Relaxed surfaces of B7Hf2Mg2Hg (P-3m1)

Miller indices refer to the conventional cell with roughly a = 3.1 Å, c = 31.8 Å. A slab's termination, or an adsorbate's site, needn't be the most stable one. Unless it was free, the lattice is the bulk crystal's, which may come from another functional.

A (0001) slab (14 B, 4 Hf, 2 Hg and 4 Mg atoms), relaxed in r2SCAN:
24
Lattice="3.1319 0 0 -1.566 2.7123 0 0 0 43.9086" pbc="T T F"
Hg 1.566 0.904 7.421
Mg 0 0 9.87
B 1.566 0.904 11.488
B 0 1.808 11.481
Mg 0 0 13.227
B 1.566 0.904 15.004
B 0 1.808 15.006
Hf 0 0 16.745
B 1.566 0.904 18.474
B 0 1.808 18.474
Hf 0 0 20.206
B 1.566 0.904 21.954
B 0 1.808 21.954
Hf 0 0 23.703
B 1.566 0.904 25.434
B 0 1.808 25.435
Hf 0 0 27.164
B 1.566 0.904 28.902
B 0 1.808 28.904
Mg 0 0 30.682
B 1.566 0.904 32.428
B 0 1.808 32.421
Mg 0 0 34.039
Hg 0 1.808 36.488

A (01-16) slab (70 B, 20 Hf, 10 Hg and 20 Mg atoms), relaxed in r2SCAN:
120
Lattice="3.1319 0 0 0 35.4964 0 0 0 27.0953" pbc="T T F"
B 1.566 1.981 7.715
Hf 0 23.348 7.802
B 1.566 25.124 7.808
Hg 0 13.64 7.859
Mg 1.566 16.304 8.004
B 0 2.108 8.12
Mg 1.566 4.219 8.22
B 0 6.117 8.44
Hg 1.566 10.854 8.39
B 0 25.646 8.434
Hf 1.566 27.606 8.453
B 0 29.438 8.491
B 0 17.973 8.693
B 1.566 6.505 8.844
Mg 0 8.406 8.909
B 1.566 29.961 9.104
Hf 0 31.933 9.14
B 1.566 33.75 9.185
B 1.566 18.341 9.25
Mg 0 20.308 9.29
B 1.566 22.298 9.346
Hf 1.566 0.734 9.794
B 0 2.811 9.823
B 0 34.277 9.81
B 0 22.673 10.136
B 0 26.543 10.064
Hf 1.566 24.602 10.164
B 1.566 3.215 10.592
B 1.566 7.365 10.598
Mg 0 5.239 10.656
Hg 1.566 14.688 10.703
B 1.566 30.859 10.756
Mg 0 17.192 10.867
B 1.566 26.976 10.856
Hf 0 28.905 10.868
B 1.566 19.174 10.951
Hg 0 12.053 11.061
B 0 7.72 11.31
Mg 1.566 9.621 11.413
B 0 35.183 11.445
B 0 31.306 11.542
Hf 1.566 33.248 11.546
B 0 19.534 11.7
Mg 1.566 21.51 11.748
B 0 23.496 11.759
B 1.566 0.143 12.216
Hf 0 2.097 12.199
B 1.566 4.073 12.187
Hf 0 25.892 12.512
B 1.566 27.828 12.476
B 1.566 23.909 12.55
B 0 4.503 12.979
Mg 1.566 6.545 12.958
B 0 8.551 12.969
Hf 1.566 30.209 13.211
B 0 32.164 13.157
Mg 1.566 18.459 13.262
B 0 28.264 13.265
B 0 20.343 13.358
Hg 0 15.959 13.464
Hg 1.566 13.32 13.631
B 1.566 8.936 13.737
B 1.566 1.014 13.83
Mg 0 10.819 13.834
B 1.566 32.612 13.938
Hf 0 34.566 13.884
B 1.566 20.728 14.126
Mg 0 22.734 14.137
B 1.566 24.776 14.117
B 0 5.37 14.545
B 0 1.451 14.619
Hf 1.566 3.387 14.584
B 0 25.206 14.909
Hf 1.566 27.182 14.897
B 0 29.135 14.879
B 1.566 5.782 15.337
Mg 0 7.769 15.347
B 1.566 9.745 15.395
Hf 0 31.528 15.549
B 1.566 33.469 15.553
Mg 0 19.658 15.682
B 1.566 29.592 15.651
B 1.566 21.558 15.785
Hg 1.566 17.226 16.035
B 0 10.104 16.144
Hf 1.566 0.374 16.227
B 0 2.303 16.239
Mg 1.566 12.087 16.228
B 0 33.916 16.34
Hg 0 14.591 16.392
Mg 1.566 24.04 16.44
B 0 21.914 16.498
B 0 26.064 16.503
Hf 0 4.677 16.932
B 1.566 2.736 17.031
B 1.566 6.605 16.96
B 1.566 26.467 17.272
Hf 0 28.545 17.301
B 1.566 30.498 17.286
B 0 6.98 17.749
Mg 1.566 8.97 17.806
B 0 10.938 17.845
B 0 31.025 17.91
Hf 1.566 32.842 17.955
B 0 34.814 17.991
Mg 1.566 20.873 18.186
B 0 22.774 18.251
B 1.566 11.306 18.403
Hf 0 1.672 18.642
B 1.566 35.337 18.605
B 1.566 3.633 18.661
Hg 0 18.424 18.705
B 1.566 23.161 18.656
Mg 0 25.06 18.875
B 1.566 27.171 18.975
Mg 0 12.974 19.092
Hg 1.566 15.639 19.237
B 0 4.155 19.287
Hf 1.566 5.931 19.293
B 0 27.298 19.38

A (01-16) slab (70 B, 20 Hf, 10 Hg and 20 Mg atoms), relaxed in r2SCAN:
120
Lattice="3.1319 0 0 0 35.4964 0 0 0 27.0739" pbc="T T F"
B 1.566 25.625 7.639
Hf 0 35.323 7.647
B 1.566 1.563 7.753
Hg 0 13.516 7.887
Mg 1.566 16.211 7.996
B 0 25.837 8.081
Hf 1.566 27.904 8.222
B 0 29.726 8.344
B 0 2.055 8.44
Mg 1.566 3.987 8.429
Hg 1.566 10.723 8.431
B 0 5.977 8.569
B 0 17.895 8.66
B 1.566 6.357 8.963
Mg 0 8.275 8.992
B 1.566 30.196 8.988
Hf 0 32.109 9.128
B 1.566 18.275 9.209
Mg 0 20.264 9.221
B 1.566 34.071 9.152
B 1.566 22.172 9.367
B 0 22.625 9.796
Hf 1.566 24.578 9.785
B 0 26.648 9.77
B 0 34.482 9.945
Hf 1.566 0.909 10.072
B 0 2.858 10.074
B 1.566 27.049 10.583
B 1.566 7.278 10.707
Hg 1.566 14.631 10.701
Hf 0 29.009 10.67
B 1.566 30.974 10.686
Mg 0 17.143 10.843
B 1.566 3.281 10.867
Mg 0 5.227 10.859
B 1.566 19.119 10.904
Hg 0 11.982 11.068
B 0 7.649 11.419
Mg 1.566 9.551 11.465
B 0 23.526 11.465
B 0 31.39 11.48
Hf 1.566 33.342 11.54
B 0 19.498 11.639
Mg 1.566 21.472 11.649
B 0 35.277 11.629
B 1.566 23.918 12.223
Hf 0 25.907 12.189
B 1.566 27.859 12.223
B 1.566 0.195 12.429
Hf 0 2.146 12.472
B 1.566 4.107 12.466
B 0 8.511 13.046
B 0 28.266 13.031
Mg 1.566 6.517 13.15
Hf 1.566 30.233 13.087
B 0 32.187 13.136
Mg 1.566 18.467 13.225
B 0 4.518 13.265
B 0 20.362 13.262
Hg 0 15.964 13.456
Hg 1.566 13.314 13.617
B 1.566 8.917 13.811
Mg 0 10.812 13.849
B 1.566 24.761 13.809
Mg 0 22.762 13.924
B 1.566 32.588 13.938
B 1.566 1.013 14.043
B 1.566 20.768 14.028
Hf 0 34.542 13.986
B 0 25.171 14.607
Hf 1.566 27.133 14.601
B 0 29.083 14.645
B 0 1.42 14.851
Hf 1.566 3.372 14.885
B 0 5.361 14.851
Mg 0 7.806 15.424
B 1.566 9.781 15.435
B 1.566 29.498 15.445
Hf 0 31.434 15.533
B 1.566 5.753 15.609
Mg 0 19.728 15.608
B 1.566 33.385 15.594
B 1.566 21.629 15.655
Hg 1.566 17.297 16.005
B 0 10.16 16.17
Mg 1.566 12.136 16.231
Mg 1.566 24.052 16.215
B 0 25.998 16.207
Hf 1.566 0.27 16.403
Hg 0 14.648 16.373
B 0 22.001 16.366
B 0 33.801 16.388
B 0 2.23 16.491
B 1.566 26.421 17
Hf 0 28.37 17.002
B 1.566 30.293 17.129
B 1.566 2.631 17.304
Hf 0 4.701 17.289
B 1.566 6.654 17.278
B 0 7.107 17.707
Mg 1.566 9.014 17.852
B 0 11.004 17.865
B 0 30.704 17.921
Hf 1.566 32.667 17.946
Mg 1.566 21.004 18.082
B 0 22.921 18.111
B 0 34.579 18.086
B 1.566 11.383 18.414
B 1.566 23.302 18.505
Hg 0 18.556 18.643
Mg 0 25.292 18.645
B 1.566 27.224 18.634
B 1.566 35.049 18.729
Hf 0 1.375 18.852
B 1.566 3.442 18.993
Mg 0 13.067 19.078
Hg 1.566 15.762 19.187
B 0 27.716 19.321
B 0 3.654 19.435
Hf 1.566 29.452 19.426

A (01-13) slab (56 B, 16 Hf, 8 Hg and 16 Mg atoms), relaxed in r2SCAN:
96
Lattice="3.1319 0 0 -1.566 32.5785 0 0 0 25.535" pbc="T T F"
Hg 1.566 17.108 7.024
Mg 0 19.746 7.012
B 1.566 24.179 7.722
B 1.566 2.509 7.834
Hf 1.566 29.699 7.97
B 0 24.37 8.12
Mg 1.566 7.869 8.204
B 0 2.614 8.322
B 0 31.414 8.445
B 1.566 20.598 8.469
Hf 1.566 26.348 8.721
B 0 9.604 8.803
Hf 1.566 4.576 8.965
B 0 20.771 9.148
B 0 28.219 9.16
B 1.566 31.708 9.195
B 1.566 9.926 9.372
B 0 6.324 9.529
Mg 1.566 22.699 9.553
Hf 1.566 1.022 9.658
Mg 0 11.744 9.755
Hg 1.566 14.172 9.759
Hg 0 16.824 9.943
B 0 24.791 9.952
B 1.566 28.407 10.038
B 0 2.982 10.16
B 1.566 6.573 10.351
Mg 1.566 19.306 10.407
Hf 0 30.245 10.583
B 1.566 24.996 10.796
Mg 0 8.469 10.868
B 0 21.239 10.925
B 1.566 3.197 11.029
B 1.566 32.148 11.012
B 1.566 10.476 11.217
Hf 0 26.916 11.291
Hf 0 5.061 11.616
B 1.566 21.449 11.739
B 1.566 28.797 11.835
B 0 32.375 11.874
B 0 10.677 12.009
B 1.566 6.99 12.112
Mg 0 23.41 12.127
Hf 0 1.7 12.321
Mg 1.566 12.502 12.482
B 1.566 25.393 12.555
Hg 0 14.965 12.652
B 0 28.997 12.716
B 1.566 3.581 12.819
Hg 1.566 17.613 12.883
B 0 7.185 12.98
Mg 0 20.076 13.053
Hf 1.566 30.878 13.214
Mg 1.566 9.168 13.408
B 0 25.589 13.423
B 1.566 21.902 13.526
B 1.566 0.203 13.661
B 0 3.782 13.7
B 0 11.13 13.796
Hf 1.566 27.518 13.919
Hf 1.566 5.662 14.244
B 0 22.103 14.318
B 0 0.431 14.523
B 0 29.382 14.506
B 1.566 11.34 14.61
B 0 7.582 14.739
Mg 1.566 24.109 14.667
Hf 1.566 2.334 14.952
Mg 0 13.273 15.128
B 0 26.006 15.184
B 1.566 29.597 15.375
B 0 4.172 15.497
B 1.566 7.787 15.583
Hg 1.566 15.754 15.592
Hg 0 18.406 15.776
Mg 1.566 20.834 15.78
Hf 0 31.557 15.877
Mg 0 9.88 15.982
B 1.566 26.255 16.006
B 0 22.652 16.163
B 0 0.87 16.34
B 1.566 4.36 16.375
B 1.566 11.807 16.387
Hf 0 28.003 16.57
B 1.566 22.975 16.732
Hf 0 6.23 16.814
B 1.566 1.165 17.09
B 0 11.981 17.066
B 1.566 29.965 17.213
Mg 0 24.71 17.331
B 1.566 8.208 17.415
Hf 0 2.88 17.565
B 0 30.069 17.701
B 0 8.4 17.813
Mg 1.566 12.832 18.523
Hg 0 15.47 18.511

A (01-13) slab (56 B, 16 Hf, 8 Hg and 16 Mg atoms), relaxed in r2SCAN:
96
Lattice="3.1319 0 0 -1.566 32.5785 0 0 0 25.7222" pbc="T T F"
Hg 1.566 11.121 6.613
Mg 1.566 23.038 7.059
B 0 24.764 7.688
B 0 3.155 7.904
Hf 0 30.325 8.094
Mg 0 8.593 8.318
B 1.566 25.091 8.288
B 1.566 3.253 8.388
B 0 21.621 8.505
B 1.566 32.039 8.55
B 1.566 10.404 8.899
Hf 0 26.915 8.868
Hf 0 5.234 9.013
B 1.566 21.593 9.068
B 1.566 28.834 9.288
B 0 32.349 9.298
B 1.566 7 9.547
B 0 10.692 9.558
Hf 0 1.672 9.738
Mg 0 23.587 9.779
Mg 1.566 12.529 9.939
Hg 0 14.947 9.886
Hg 1.566 17.573 9.937
B 1.566 25.499 10.138
B 1.566 3.638 10.218
B 0 29.045 10.165
Mg 0 20.03 10.257
B 0 7.25 10.382
Hf 1.566 30.894 10.7
Mg 1.566 9.173 10.921
B 1.566 21.938 10.947
B 0 25.699 10.986
B 1.566 0.224 11.109
B 0 3.859 11.089
B 0 11.2 11.335
Hf 1.566 27.596 11.453
Hf 1.566 5.731 11.64
B 0 22.107 11.755
B 0 0.464 11.969
B 0 29.459 11.968
B 0 7.657 12.134
B 1.566 11.395 12.161
Mg 1.566 24.088 12.277
Hf 1.566 2.373 12.396
Mg 0 13.215 12.683
B 0 26.078 12.726
Hg 1.566 15.659 12.811
B 1.566 29.676 12.847
B 0 4.258 12.875
Hg 0 18.274 12.911
B 1.566 7.855 12.997
Mg 1.566 20.718 13.039
Hf 0 31.561 13.327
Mg 0 9.846 13.445
B 0 22.538 13.562
B 1.566 26.276 13.588
B 0 0.891 13.753
B 1.566 4.474 13.754
B 1.566 11.827 13.968
Hf 0 28.202 14.082
Hf 0 6.337 14.269
B 1.566 22.733 14.388
B 1.566 1.131 14.614
B 1.566 30.074 14.634
B 1.566 8.234 14.737
B 0 11.996 14.775
Mg 0 24.761 14.801
Hf 0 3.04 15.022
B 1.566 26.684 15.34
Mg 1.566 13.904 15.466
B 0 30.296 15.504
B 1.566 4.888 15.557
B 0 8.435 15.584
Hg 0 16.36 15.785
Hg 1.566 18.986 15.836
Mg 0 21.405 15.783
Mg 1.566 10.346 15.943
Hf 1.566 32.262 15.984
B 1.566 23.242 16.164
B 0 26.934 16.175
B 1.566 1.585 16.424
B 0 5.1 16.434
B 0 12.341 16.654
Hf 1.566 28.7 16.709
B 0 23.53 16.823
Hf 1.566 7.018 16.854
B 0 1.895 17.172
B 1.566 12.312 17.217
B 0 30.68 17.334
B 0 8.843 17.434
Mg 1.566 25.34 17.404
Hf 1.566 3.609 17.628
B 1.566 30.778 17.818
B 1.566 9.17 18.034
Mg 0 10.896 18.663
Hg 0 22.812 19.109

A (01-14) slab (70 B, 20 Hf, 10 Hg and 20 Mg atoms), relaxed in r2SCAN with the first 46 atoms held:
120
Lattice="3.1319 0 0 0 33.3595 0 0 0 28.0724" pbc="T T F"
Mg 0 25.098 11.748
B 0 30.655 11.749
B 1.566 4.763 12.049
B 1.566 27.08 12.022
Hf 1.566 32.587 12.041
B 0 1.176 12.326
Hf 0 6.692 12.342
B 0 12.262 12.338
B 1.566 8.634 12.63
Mg 1.566 14.078 12.67
Hg 0 16.609 12.755
Hg 1.566 19.397 12.752
Mg 0 21.928 12.838
B 0 27.372 12.878
B 1.566 1.47 13.181
B 1.566 23.744 13.169
Hf 1.566 29.314 13.166
Hf 0 3.419 13.467
B 0 8.926 13.485
B 0 31.243 13.459
B 1.566 5.351 13.759
Mg 1.566 10.907 13.76
B 0 12.848 14.049
B 0 24.04 14.024
Mg 1.566 25.981 14.312
B 1.566 31.537 14.314
Hf 0 0.109 14.605
B 0 5.645 14.614
B 0 27.962 14.587
B 1.566 2.058 14.891
Hf 1.566 7.574 14.906
B 1.566 13.144 14.903
B 0 9.516 15.195
Mg 0 14.96 15.235
Hg 1.566 17.491 15.32
Hg 0 20.279 15.317
Mg 1.566 22.81 15.403
B 1.566 28.254 15.443
B 0 2.352 15.746
B 0 24.626 15.734
Hf 0 30.196 15.731
Hf 1.566 4.301 16.032
B 1.566 32.125 16.024
B 1.566 9.808 16.05
B 0 6.233 16.324
Mg 0 11.79 16.325
Hg 1.566 18.432 6.928
Mg 0 21.12 6.884
B 1.566 7.25 7.874
Hf 1.566 27.576 8.118
B 1.566 22.173 8.214
B 1.566 33.157 8.15
Hf 0 1.555 8.315
B 0 7.322 8.302
B 0 29.308 8.412
B 1.566 3.409 8.712
Mg 1.566 9.367 8.714
B 0 22.406 8.871
B 1.566 29.734 9.12
B 0 11.19 9.22
Mg 1.566 24.334 9.166
B 0 3.803 9.402
Hf 0 31.714 9.358
B 0 26.283 9.475
Hf 1.566 5.722 9.743
B 1.566 11.5 9.684
B 1.566 0.298 9.803
Hg 0 18.455 9.846
Hg 1.566 15.785 9.916
Mg 0 13.355 10.049
B 0 7.749 10.098
Mg 1.566 20.969 10.21
B 1.566 26.532 10.312
B 0 0.585 10.634
B 0 22.924 10.632
Hf 0 28.438 10.645
Hf 1.566 2.515 10.946
B 1.566 8.032 10.922
B 1.566 30.379 10.866
B 0 4.441 11.192
Mg 0 9.99 11.286
B 1.566 12.026 11.55
B 1.566 23.174 11.452
B 1.566 24.862 16.523
B 1.566 13.714 16.621
Mg 0 26.898 16.787
B 0 32.447 16.881
Hf 1.566 1.014 17.126
B 1.566 6.509 17.206
B 1.566 28.856 17.15
B 0 2.944 17.439
Hf 0 8.45 17.427
B 0 13.964 17.44
B 1.566 10.356 17.76
Mg 1.566 15.919 17.863
Mg 0 23.533 18.024
B 0 29.139 17.974
Hg 0 18.433 18.226
Hg 1.566 21.103 18.157
B 1.566 3.23 18.27
Hf 1.566 31.166 18.33
B 1.566 25.388 18.388
B 0 10.605 18.597
Hf 0 5.174 18.715
B 0 33.085 18.67
Mg 1.566 12.554 18.906
B 0 25.698 18.852
B 1.566 7.154 18.953
B 0 14.482 19.202
B 1.566 0.119 19.36
Mg 1.566 27.521 19.358
B 0 7.58 19.661
Hf 0 1.973 19.757
B 0 29.566 19.771
B 1.566 3.731 19.922
B 1.566 14.715 19.858
Hf 1.566 9.312 19.954
B 1.566 29.638 20.199
Hg 1.566 18.456 21.144
Mg 0 15.768 21.188

A (01-14) slab (70 B, 20 Hf, 10 Hg and 20 Mg atoms), relaxed in r2SCAN:
120
Lattice="3.1319 0 0 0 33.3595 0 0 0 28.0724" pbc="T T F"
Hg 0 14.657 7.387
Mg 1.566 12.16 7.599
B 1.566 7.266 7.882
Hf 1.566 27.633 8.105
B 1.566 33.177 8.146
B 1.566 22.363 8.222
Hf 0 1.566 8.311
B 0 7.33 8.31
B 0 29.349 8.407
B 0 22.451 8.617
B 1.566 3.413 8.709
Mg 1.566 9.386 8.747
Mg 1.566 24.486 9.08
B 1.566 29.77 9.116
B 0 11.279 9.169
B 0 3.806 9.394
Hf 0 31.74 9.351
B 0 26.337 9.466
Hg 0 18.416 9.611
Hf 1.566 5.727 9.737
B 1.566 0.31 9.804
B 1.566 11.542 9.913
Hg 1.566 15.814 9.989
Mg 1.566 20.865 9.979
B 0 7.773 10.105
Mg 0 13.366 10.275
B 1.566 26.583 10.308
B 0 22.9 10.463
B 0 0.595 10.637
Hf 0 28.471 10.644
Hf 1.566 2.513 10.945
B 1.566 8.046 10.933
B 1.566 30.405 10.853
B 0 4.436 11.176
Mg 0 10.076 11.309
B 1.566 23.124 11.271
B 1.566 12.079 11.66
Mg 0 25.109 11.674
B 0 30.693 11.708
B 1.566 4.749 12.016
B 1.566 27.109 12.035
Hf 1.566 32.598 12.04
B 0 1.169 12.348
Hf 0 6.675 12.333
B 0 12.343 12.485
Hg 1.566 19.315 12.526
B 1.566 8.623 12.645
Mg 0 21.835 12.634
Mg 1.566 14.196 12.837
Hg 0 16.677 12.783
B 0 27.383 12.882
B 1.566 23.675 13.025
B 1.566 1.474 13.186
Hf 1.566 29.344 13.176
Hf 0 3.423 13.471
B 0 8.915 13.494
B 0 31.258 13.45
B 1.566 5.333 13.764
Mg 1.566 10.947 13.841
B 0 23.968 13.86
B 0 12.92 14.213
Mg 1.566 25.941 14.231
B 1.566 31.555 14.309
Hf 0 0.105 14.601
B 0 5.63 14.622
B 0 27.973 14.578
B 1.566 2.054 14.886
Hf 1.566 7.544 14.897
B 1.566 13.213 15.048
B 0 9.505 15.191
Mg 1.566 22.692 15.236
Hg 0 20.211 15.289
Mg 0 15.053 15.439
B 1.566 28.265 15.428
Hg 1.566 17.573 15.546
B 0 24.545 15.587
B 0 2.359 15.725
Hf 0 30.213 15.74
Hf 1.566 4.29 16.032
B 1.566 9.779 16.038
B 1.566 32.139 16.057
B 0 6.195 16.364
Mg 0 11.779 16.398
B 1.566 24.81 16.412
B 1.566 13.764 16.802
Mg 0 26.812 16.763
B 0 32.452 16.896
Hf 1.566 1.015 17.127
B 1.566 28.842 17.14
B 1.566 6.483 17.22
B 0 2.933 17.436
Hf 0 8.417 17.428
B 0 13.988 17.61
B 1.566 10.305 17.765
Mg 0 23.523 17.797
B 0 29.115 17.968
Mg 1.566 16.023 18.093
Hg 1.566 21.074 18.083
B 1.566 25.346 18.16
B 1.566 3.218 18.269
Hf 1.566 31.161 18.335
Hg 0 18.472 18.462
B 0 10.551 18.606
Hf 0 5.148 18.722
B 0 33.082 18.678
B 0 25.609 18.904
B 1.566 7.118 18.957
Mg 1.566 12.402 18.993
Mg 1.566 27.502 19.326
B 1.566 0.115 19.363
B 0 14.437 19.455
B 0 7.539 19.665
Hf 0 1.962 19.761
B 0 29.558 19.762
B 1.566 3.711 19.926
B 1.566 14.525 19.851
Hf 1.566 9.255 19.967
B 1.566 29.622 20.19
Mg 1.566 24.728 20.474
Hg 0 22.231 20.686

A (01-11) slab (56 B, 16 Hf, 8 Hg and 16 Mg atoms), relaxed in r2SCAN with the first 44 atoms held:
96
Lattice="3.1319 0 0 -1.566 31.6624 0 0 0 28.5053" pbc="T T F"
Mg 0 12.509 11.866
B 1.566 0.387 12.001
B 1.566 21.531 11.998
Mg 0 9.169 12.153
B 0 28.58 12.299
Hf 0 5.656 12.455
Hg 1.566 14.943 12.564
B 0 25.122 12.596
Hf 0 2.209 12.752
B 1.566 10.981 12.905
B 0 21.611 12.898
Hf 1.566 30.383 13.051
B 1.566 7.47 13.207
Hg 0 17.648 13.239
Hf 1.566 26.935 13.348
B 1.566 4.011 13.504
Mg 1.566 23.423 13.65
B 1.566 0.542 13.802
B 0 11.06 13.805
Mg 1.566 20.083 13.937
B 0 7.545 14.108
B 0 28.736 14.101
B 0 4.089 14.405
B 0 25.279 14.398
Mg 1.566 12.741 14.568
B 0 0.619 14.703
B 0 21.764 14.7
Mg 1.566 9.401 14.855
B 1.566 28.813 15.001
Hf 1.566 5.889 15.157
Hg 0 15.176 15.266
B 1.566 25.354 15.299
Hf 1.566 2.441 15.454
B 0 11.213 15.607
B 1.566 21.843 15.601
Hf 0 30.616 15.754
B 0 7.702 15.909
Hg 1.566 17.881 15.941
Hf 0 27.168 16.05
B 0 4.244 16.206
Mg 0 23.656 16.352
B 0 0.775 16.505
B 1.566 11.293 16.508
Mg 0 20.315 16.639
B 1.566 10.803 7.923
B 1.566 7.081 8.172
B 0 10.836 8.333
B 0 7.046 8.626
B 1.566 0.149 8.689
B 0 28.222 8.996
B 0 0.214 9.21
Mg 1.566 12.691 9.228
Mg 1.566 9.017 9.452
B 1.566 28.25 9.512
Hg 0 15.056 9.651
Hf 1.566 5.398 9.826
Hf 1.566 1.989 10.103
B 0 10.853 10.219
Hg 1.566 17.644 10.196
Hf 0 30.143 10.321
B 0 7.229 10.522
Hf 0 26.622 10.7
B 0 3.767 10.813
Mg 0 20.013 11.02
Mg 0 23.189 11.032
B 0 0.32 11.09
B 1.566 10.883 11.064
B 1.566 7.301 11.394
B 1.566 28.475 11.391
B 1.566 3.855 11.7
B 1.566 25.067 11.732
B 1.566 7.745 16.78
B 1.566 28.994 16.804
B 1.566 4.321 17.118
B 1.566 25.539 17.118
B 1.566 0.834 17.411
B 1.566 21.946 17.441
Mg 0 9.627 17.471
Mg 0 12.807 17.487
B 0 29.095 17.699
Hf 0 6.163 17.816
B 0 25.613 17.992
Hf 0 2.666 18.123
Hg 1.566 15.177 18.316
B 0 21.976 18.286
Hf 1.566 30.855 18.37
Hf 1.566 27.47 18.688
Hg 0 17.77 18.856
B 1.566 4.487 18.987
Mg 1.566 23.819 19.054
Mg 1.566 20.138 19.277
B 0 4.548 19.498
B 0 25.787 19.875
B 0 21.995 20.172
B 1.566 25.759 20.327
B 1.566 22.028 20.581

A (01-12) slab (56 B, 16 Hf, 8 Hg and 16 Mg atoms), relaxed in r2SCAN:
96
Lattice="3.1319 0 0 0 32.009 0 0 0 25.4045" pbc="T T F"
Hg 1.566 16.891 7.101
Mg 0 22.412 7.746
B 1.566 27.831 7.783
Hf 1.566 4.683 7.912
B 0 31.559 7.9
B 0 10.088 8.085
Mg 0 19.278 8.058
B 0 27.931 8.236
Hf 1.566 1.222 8.378
B 1.566 24.099 8.414
B 0 6.278 8.517
B 1.566 10.184 8.481
Hf 1.566 29.989 8.823
B 0 3.101 9.03
B 1.566 20.825 9.022
B 0 24.408 9.03
Mg 0 12.143 9.089
Hg 1.566 14.534 9.2
B 1.566 6.552 9.315
Hf 1.566 26.254 9.555
B 0 31.762 9.624
Mg 0 8.448 9.748
B 0 20.966 9.792
B 1.566 3.257 9.904
B 0 28.273 10.056
Hg 0 17.097 10.154
B 1.566 10.542 10.332
Mg 1.566 22.834 10.433
B 1.566 31.905 10.487
Hf 0 5.067 10.578
Mg 1.566 19.466 10.947
B 0 24.815 10.858
B 1.566 28.43 10.947
Hf 0 1.738 11.107
B 1.566 6.965 11.073
B 0 10.696 11.154
B 0 21.297 11.6
Hf 0 30.29 11.592
B 1.566 3.55 11.749
B 1.566 24.966 11.707
Mg 1.566 12.481 11.775
B 0 7.145 11.951
Hf 0 26.888 12.186
B 1.566 0.159 12.265
Hg 0 14.919 12.252
Mg 1.566 9.094 12.397
B 1.566 21.453 12.455
B 0 3.714 12.647
B 1.566 28.755 12.758
B 0 11.015 12.95
Mg 0 23.375 13.008
B 0 0.301 13.14
Hf 1.566 5.58 13.219
Hg 1.566 17.55 13.152
B 1.566 25.323 13.454
Mg 0 19.987 13.629
B 0 7.502 13.697
B 0 28.918 13.655
Hf 1.566 2.179 13.812
B 1.566 11.171 13.805
B 1.566 21.772 14.25
B 0 25.504 14.332
Hf 1.566 30.73 14.298
B 0 4.039 14.458
B 1.566 7.654 14.546
Mg 0 13.002 14.457
Hf 1.566 27.402 14.826
B 0 0.563 14.917
Mg 0 9.635 14.971
B 0 21.926 15.073
B 1.566 4.195 15.348
Hg 1.566 15.372 15.251
B 0 29.212 15.5
B 1.566 11.503 15.612
Mg 1.566 24.02 15.656
B 1.566 0.706 15.78
Hf 0 6.215 15.849
B 0 25.917 16.089
Hg 0 17.935 16.205
Mg 1.566 20.325 16.315
B 1.566 8.06 16.374
B 0 11.644 16.383
B 1.566 29.368 16.375
Hf 0 2.48 16.581
B 0 22.285 16.923
B 1.566 26.191 16.888
B 0 8.369 16.99
Hf 0 31.247 17.027
B 1.566 4.538 17.169
Mg 1.566 13.191 17.347
B 1.566 22.381 17.32
B 1.566 0.909 17.505
Hf 0 27.786 17.493
B 0 4.638 17.621
Mg 1.566 10.057 17.659
Hg 0 15.578 18.303
